Relaxed structures from a DFT study of WOCl4 adsorbed on a free monolayer of MoS2

They can include metastable forms and reference structures, such as a clean host or a free molecule. Learned potentials proposed many of the starting structures, and made any amorphous part.

A slab (Cl4Mo16OS32W), relaxed in r2SCAN+rVV10 with the first atom held:
54
Lattice="12.6927 0 0 -6.3464 10.9922 0 0 0 24" pbc="T T F"
S 1.587 0.916 5
S 4.761 0.915 5.006
S 7.931 0.918 5.003
S 11.105 0.915 5.001
S -0.001 3.664 5
S 3.175 3.663 5.002
S 6.347 3.659 5.008
S 9.517 3.664 5.004
S -1.587 6.41 5.001
S 1.588 6.412 5
S 4.762 6.41 5.004
S 7.931 6.407 5.005
S -3.174 9.157 5
S 0.001 9.159 4.998
S 3.176 9.159 5
S 6.347 9.158 5.003
Mo -0.001 1.832 6.554
Mo 3.171 1.832 6.558
Mo 6.346 1.828 6.566
Mo 9.52 1.831 6.557
Mo -1.587 4.579 6.557
Mo 1.586 4.58 6.554
Mo 4.76 4.578 6.56
Mo 7.932 4.577 6.562
Mo -3.173 7.325 6.556
Mo 0.001 7.327 6.555
Mo 3.174 7.327 6.557
Mo 6.347 7.327 6.56
Mo -4.76 10.076 6.557
Mo -1.586 10.07 6.555
Mo 1.589 10.076 6.553
Mo 4.761 10.075 6.557
S 1.583 0.919 8.111
S 4.752 0.905 8.115
S 7.939 0.912 8.113
S 11.107 0.916 8.112
S 0.001 3.663 8.111
S 3.17 3.667 8.11
S 6.345 3.661 8.121
S 9.521 3.662 8.115
S -1.585 6.412 8.113
S 1.586 6.411 8.111
S 4.759 6.411 8.115
S 7.934 6.411 8.116
S -3.175 9.155 8.107
S 0.006 9.159 8.107
S 3.174 9.159 8.112
S 6.348 9.161 8.115
Cl -1.483 8.969 11.345
Cl 6.33 0.766 11.416
Cl 3.529 2.22 11.381
Cl -4.271 10.419 11.351
W 4.196 0.094 11.9
O 4.176 0.072 13.571

A slab (Cl4Mo16OS32W), relaxed in r2SCAN+rVV10 with the first atom held:
54
Lattice="12.6927 0 0 -6.3464 10.9922 0 0 0 24" pbc="T T F"
S 1.587 0.916 5
S 4.759 0.916 4.99
S 7.936 0.916 4.989
S 11.111 0.921 4.992
S -0.001 3.658 4.992
S 3.172 3.661 4.982
S 6.35 3.662 4.982
S 9.523 3.662 4.989
S -1.585 6.41 4.988
S 1.583 6.414 4.984
S 4.758 6.413 4.977
S 7.937 6.41 4.982
S -3.173 9.162 4.99
S -0.003 9.163 4.991
S 3.17 9.163 4.984
S 6.349 9.164 4.983
Mo 3.177 1.834 6.548
Mo 6.348 1.833 6.541
Mo 9.521 1.832 6.546
Mo -1.586 4.579 6.546
Mo 1.586 4.582 6.538
Mo 4.762 4.582 6.532
Mo 7.934 4.58 6.54
Mo -3.173 7.327 6.541
Mo -0.001 7.329 6.544
Mo 3.173 7.329 6.537
Mo 6.346 7.326 6.532
Mo -4.76 10.072 6.548
Mo -1.588 10.077 6.548
Mo 1.586 10.077 6.544
Mo 4.759 10.076 6.539
Mo 0.002 1.832 6.557
S 1.596 0.911 8.112
S 4.765 0.922 8.101
S 7.933 0.917 8.1
S 11.104 0.911 8.104
S 0.004 3.67 8.103
S 3.177 3.676 8.086
S 6.345 3.667 8.094
S 9.519 3.665 8.101
S -1.587 6.412 8.099
S 1.589 6.413 8.095
S 4.761 6.412 8.089
S 7.93 6.412 8.094
S -3.175 9.153 8.101
S 0 9.161 8.103
S 3.174 9.158 8.096
S 6.339 9.151 8.087
Cl 0.045 1.84 11.364
Cl 3.107 2.624 11.367
Cl -5.498 9.777 11.368
Cl -2.456 10.571 11.374
W 1.966 0.712 11.886
O 1.961 0.715 13.558

A slab (Cl4Mo16OS32W), relaxed in r2SCAN+rVV10 with the first atom held:
54
Lattice="12.6927 0 0 -6.3464 10.9922 0 0 0 24" pbc="T T F"
S 1.587 0.916 5
S 4.756 0.92 4.99
S 7.932 0.915 4.988
S 11.109 0.915 4.992
S 0.002 3.66 4.983
S 3.175 3.659 4.991
S 6.343 3.663 4.987
S 9.516 3.662 4.981
S -1.584 6.413 4.976
S 1.591 6.414 4.984
S 4.759 6.412 4.989
S 7.929 6.41 4.982
S -3.176 9.164 4.982
S 0.004 9.162 4.983
S 3.178 9.162 4.992
S 6.347 9.163 4.993
Mo -0.002 1.834 6.55
Mo 6.346 1.832 6.544
Mo 9.519 1.833 6.541
Mo -1.589 4.582 6.531
Mo 1.587 4.582 6.538
Mo 4.76 4.58 6.545
Mo 7.932 4.58 6.539
Mo -3.173 7.326 6.531
Mo 0.001 7.328 6.536
Mo 3.175 7.329 6.545
Mo 6.347 7.327 6.542
Mo -1.585 10.075 6.537
Mo 1.588 10.077 6.544
Mo 3.174 1.832 6.555
Mo -4.759 10.073 6.55
Mo 4.762 10.078 6.55
S 1.585 0.915 8.114
S 4.765 0.909 8.1
S 7.934 0.917 8.099
S 11.101 0.922 8.102
S -0.006 3.676 8.086
S 3.17 3.671 8.102
S 6.348 3.664 8.1
S 9.521 3.667 8.093
S -1.588 6.411 8.088
S 1.584 6.412 8.096
S 4.761 6.412 8.1
S 7.937 6.411 8.094
S -3.164 9.149 8.086
S -0.001 9.158 8.095
S 3.173 9.16 8.103
S 6.349 9.154 8.104
Cl 3.459 1.947 11.341
Cl 0.43 2.827 11.4
Cl -3.761 9.906 11.395
Cl 5.911 10.79 11.375
W 1.516 0.874 11.895
O 1.53 0.879 13.566
